Relaxed surfaces of AlCScO (P63mc)

Miller indices refer to the conventional cell with roughly a = 3.2 Å, c = 10.2 Å. A slab's termination, or an adsorbate's site, needn't be the most stable one. Unless it was free, the lattice is the bulk crystal's, which may come from another functional.

A (10-10) slab (8 Al, 8 C, 8 O and 8 Sc atoms), relaxed in r2SCAN+rVV10:
32
Lattice="3.2393 0 0 0 10.1595 0 0 0 26.1212" pbc="T T F"
O 0 3.264 7.537
Al 0 4.972 7.798
Sc 1.62 2.173 8.413
C 1.62 5.887 8.403
C 0 0.852 9.337
Sc 0 7.278 9.375
Al 1.62 0.012 10.186
O 1.62 3.296 10.247
O 1.62 8.36 10.232
Al 1.62 5.08 10.311
Sc 0 2.169 11.16
C 0 5.918 11.184
C 1.62 0.801 12.138
Sc 1.62 7.327 12.173
Al 0 0.019 13.048
O 0 3.308 13.047
Al 0 5.099 13.073
O 0 8.388 13.074
Sc 1.62 2.247 13.949
C 1.62 5.88 13.983
C 0 0.838 14.937
Sc 0 7.249 14.962
Al 1.62 0 15.81
O 1.62 3.28 15.889
Al 1.62 5.092 15.935
O 1.62 8.376 15.874
Sc 0 2.198 16.746
C 0 5.932 16.784
C 1.62 0.807 17.718
Sc 1.62 7.253 17.708
Al 0 10.051 18.324
O 0 8.344 18.584

A (10-10) slab (12 Al, 12 C, 12 O and 12 Sc atoms), relaxed in r2SCAN+rVV10 with the first 20 atoms held:
48
Lattice="3.2393 0 0 0 10.1595 0 0 0 31.7317" pbc="T T F"
Al 0 0 13.061
O 0 3.286 13.061
Al 0 5.08 13.061
O 0 8.366 13.061
Sc 1.62 2.203 13.996
C 1.62 5.879 13.996
C 0 0.8 14.931
Sc 0 7.283 14.931
Al 1.62 0 15.866
O 1.62 3.286 15.866
Al 1.62 5.08 15.866
O 1.62 8.366 15.866
Sc 0 2.203 16.801
C 0 5.879 16.801
C 1.62 0.8 17.736
Sc 1.62 7.283 17.736
Al 0 0 18.671
O 0 3.286 18.671
Al 0 5.08 18.671
O 0 8.366 18.671
O 0 3.24 7.539
Al 0 4.945 7.796
Sc 1.62 2.147 8.421
C 1.62 5.866 8.401
C 0 0.827 9.335
Sc 0 7.259 9.359
O 1.62 8.334 10.224
Al 1.62 10.152 10.189
O 1.62 3.276 10.255
Al 1.62 5.055 10.308
Sc 0 2.138 11.181
C 0 5.902 11.184
C 1.62 0.769 12.134
Sc 1.62 7.319 12.146
Sc 1.62 2.239 19.586
C 1.62 5.848 19.597
C 0 0.822 20.548
Sc 0 7.218 20.551
Al 1.62 10.135 21.424
O 1.62 3.254 21.508
Al 1.62 5.073 21.543
O 1.62 8.356 21.477
Sc 0 2.179 22.372
C 0 5.906 22.397
C 1.62 0.786 23.331
Sc 1.62 7.227 23.311
Al 0 10.025 23.936
O 0 8.32 24.193
